Relaxed structures: F-43m ScAuSn(110) on Fd-3m Si(110)

2 cells of ScAuSn(110) on 3 of Si(110), with [001] along [1-1-2]; the film is strained by +3.1% and +3.1% in the plane and −2.2% along its normal. The learned potential PET-MAD placed the film on the substrate, for up to three pairs of terminations. DFT then relaxed up to 6 Å on each side of the interface, with the rest of the substrate held and the rest of the film rigid, and the same atoms of each slab alone.

The interface (20 Au, 6 H, 20 Sc, 72 Si and 20 Sn atoms), relaxed in r2SCAN+rVV10:
138
Lattice="3.8403 5.431 0 -7.6806 5.431 0 0 0 60.48" pbc="T T F"
H 0.008 2.223 7.894
H -5.749 4.58 7.894
H -1.909 4.58 7.894
H 1.932 4.58 7.894
H -3.832 7.654 7.894
H 0.008 7.654 7.894
Si 0.008 1.355 9.111
Si -5.753 5.451 9.11
Si -1.913 5.451 9.11
Si 1.927 5.451 9.11
Si -3.832 6.786 9.111
Si 0.008 6.786 9.111
Si -3.835 2.723 11.01
Si 0.006 2.723 11.01
Si -5.754 4.077 11.009
Si -1.914 4.077 11.009
Si 1.927 4.077 11.009
Si -3.835 8.154 11.01
Si 0.004 1.359 12.923
Si -5.758 5.435 12.924
Si -1.918 5.435 12.924
Si 1.922 5.435 12.924
Si -3.836 6.79 12.923
Si 0.004 6.79 12.923
Si -3.84 2.716 14.837
Si 0 2.716 14.837
Si -5.76 4.073 14.837
Si -1.92 4.073 14.837
Si 1.92 4.073 14.837
Si -3.84 8.146 14.837
Si 0 1.358 16.757
Si -5.76 5.431 16.757
Si -1.92 5.431 16.757
Si 1.92 5.431 16.757
Si -3.84 6.789 16.757
Si 0 6.789 16.757
Si -3.84 2.716 18.677
Si 0 2.716 18.677
Si -5.76 4.073 18.677
Si -1.92 4.073 18.677
Si 1.92 4.073 18.677
Si -3.84 8.146 18.677
Si 0 1.358 20.598
Si -5.76 5.431 20.598
Si -1.92 5.431 20.598
Si 1.92 5.431 20.598
Si -3.84 6.789 20.598
Si 0 6.789 20.598
Si -3.84 2.716 22.518
Si 0 2.716 22.518
Si -5.76 4.073 22.518
Si -1.92 4.073 22.518
Si 1.92 4.073 22.518
Si -3.84 8.146 22.518
Si 0 1.358 24.438
Si -5.76 5.431 24.438
Si -1.92 5.431 24.438
Si 1.92 5.431 24.438
Si -3.84 6.789 24.438
Si 0 6.789 24.438
Si -3.828 2.745 26.322
Si 0.007 2.713 26.371
Si -1.913 4.097 26.365
Si 1.919 4.082 26.374
Si -3.856 8.15 26.365
Si -1.919 9.494 26.359
Si -1.909 5.534 28.246
Si 0.039 6.804 28.194
Si 0.039 1.318 28.276
Si -5.763 5.37 28.318
Si 1.929 5.433 28.302
Si -3.887 6.808 28.305
Si -1.832 4.023 29.989
Si 0.079 8.09 30.145
Si 0.072 2.7 30.158
Si -4.024 8.189 30.226
Si -1.863 9.387 30.215
Si 1.845 4.323 30.39
Sc 0.85 6.535 32.202
Au -0.27 1.625 32.356
Sn -5.038 6.915 32.379
Sc -3.443 9.824 32.378
Au -4.398 4.257 32.478
Sn -1.58 4.276 32.565
Sc 0.632 2.963 34.598
Sn 2.536 5.649 34.645
Au -0.324 5.653 34.638
Sn -1.385 8.285 34.629
Au -4.236 8.366 34.639
Sc -3.261 5.667 34.677
Au -0.368 1.569 36.859
Au -4.208 4.285 36.859
Sn -1.346 4.261 36.858
Sn -5.186 6.977 36.858
Sc 0.608 7.027 36.859
Sc -3.232 9.742 36.859
Sc 0.608 2.954 39.09
Au -0.368 5.642 39.09
Sn 2.494 5.619 39.089
Sc -3.232 5.669 39.09
Sn -1.346 8.335 39.089
Au -4.208 8.358 39.09
Au -0.368 1.569 41.32
Au -4.208 4.285 41.32
Sn -1.346 4.261 41.32
Sn -5.186 6.977 41.32
Sc 0.608 7.027 41.32
Sc -3.232 9.742 41.32
Sc 0.608 2.954 43.551
Au -0.368 5.642 43.551
Sn 2.494 5.619 43.551
Sc -3.232 5.669 43.551
Sn -1.346 8.335 43.551
Au -4.208 8.358 43.551
Au -0.368 1.569 45.782
Au -4.208 4.285 45.782
Sn -1.346 4.261 45.782
Sn -5.186 6.977 45.782
Sc 0.608 7.027 45.782
Sc -3.232 9.742 45.782
Sc 0.608 2.954 48.013
Au -0.368 5.642 48.013
Sn 2.494 5.619 48.013
Sc -3.232 5.669 48.013
Sn -1.346 8.335 48.013
Au -4.208 8.358 48.013
Au -0.386 1.548 50.224
Sn -1.368 4.236 50.235
Au -4.226 4.263 50.224
Sn -5.208 6.951 50.235
Sc 0.619 7.042 50.251
Sc -3.221 9.758 50.251
Sc 0.66 3.025 52.32
Sc -3.181 5.741 52.32
Au -0.32 5.702 52.386
Au -4.16 8.417 52.386
Sn 2.512 5.64 52.612
Sn -1.328 8.356 52.612

The strained slab of F-43m ScAuSn(110) alone (20 Au, 20 Sc and 20 Sn atoms), relaxed in r2SCAN+rVV10:
60
Lattice="3.8403 5.431 0 -7.6806 5.431 0 0 0 33.6" pbc="T T F"
Sn -1.284 4.389 6.64
Sn -5.123 7.106 6.639
Au -0.309 1.692 6.945
Au -4.151 4.408 6.945
Sc 0.685 7.173 6.903
Sc -3.156 9.887 6.902
Sc 0.656 3.061 9.008
Au -0.337 5.729 9.022
Sn 2.499 5.665 9.012
Sc -3.184 5.776 9.008
Au -4.178 8.444 9.022
Sn -1.342 8.381 9.012
Au -0.344 1.643 11.23
Sn -1.322 4.335 11.229
Au -4.184 4.359 11.23
Sn -5.163 7.051 11.229
Sc 0.632 7.101 11.23
Sc -3.208 9.816 11.23
Sc 0.632 3.028 13.46
Sc -3.208 5.743 13.46
Au -0.344 5.716 13.46
Sn 2.518 5.693 13.46
Au -4.184 8.432 13.46
Sn -1.322 8.409 13.46
Au -0.344 1.643 15.691
Sn -1.322 4.335 15.691
Au -4.184 4.359 15.691
Sn -5.163 7.051 15.691
Sc 0.632 7.101 15.691
Sc -3.208 9.816 15.691
Sc 0.632 3.028 17.922
Sc -3.208 5.743 17.922
Au -0.344 5.716 17.922
Sn 2.518 5.693 17.922
Au -4.184 8.432 17.922
Sn -1.322 8.409 17.922
Au -0.344 1.643 20.153
Sn -1.322 4.335 20.153
Au -4.184 4.359 20.153
Sn -5.163 7.051 20.153
Sc 0.632 7.101 20.153
Sc -3.208 9.816 20.153
Sc 0.632 3.028 22.384
Sc -3.208 5.743 22.384
Au -0.344 5.716 22.384
Sn 2.518 5.693 22.384
Au -4.184 8.432 22.384
Sn -1.322 8.409 22.384
Au -0.362 1.621 24.595
Au -4.203 4.337 24.595
Sn -1.344 4.309 24.606
Sn -5.184 7.025 24.606
Sc 0.643 7.116 24.622
Sc -3.197 9.832 24.622
Sc 0.683 3.099 26.691
Sc -3.157 5.815 26.691
Au -0.296 5.776 26.757
Au -4.136 8.491 26.757
Sn 2.536 5.714 26.983
Sn -1.304 8.43 26.983
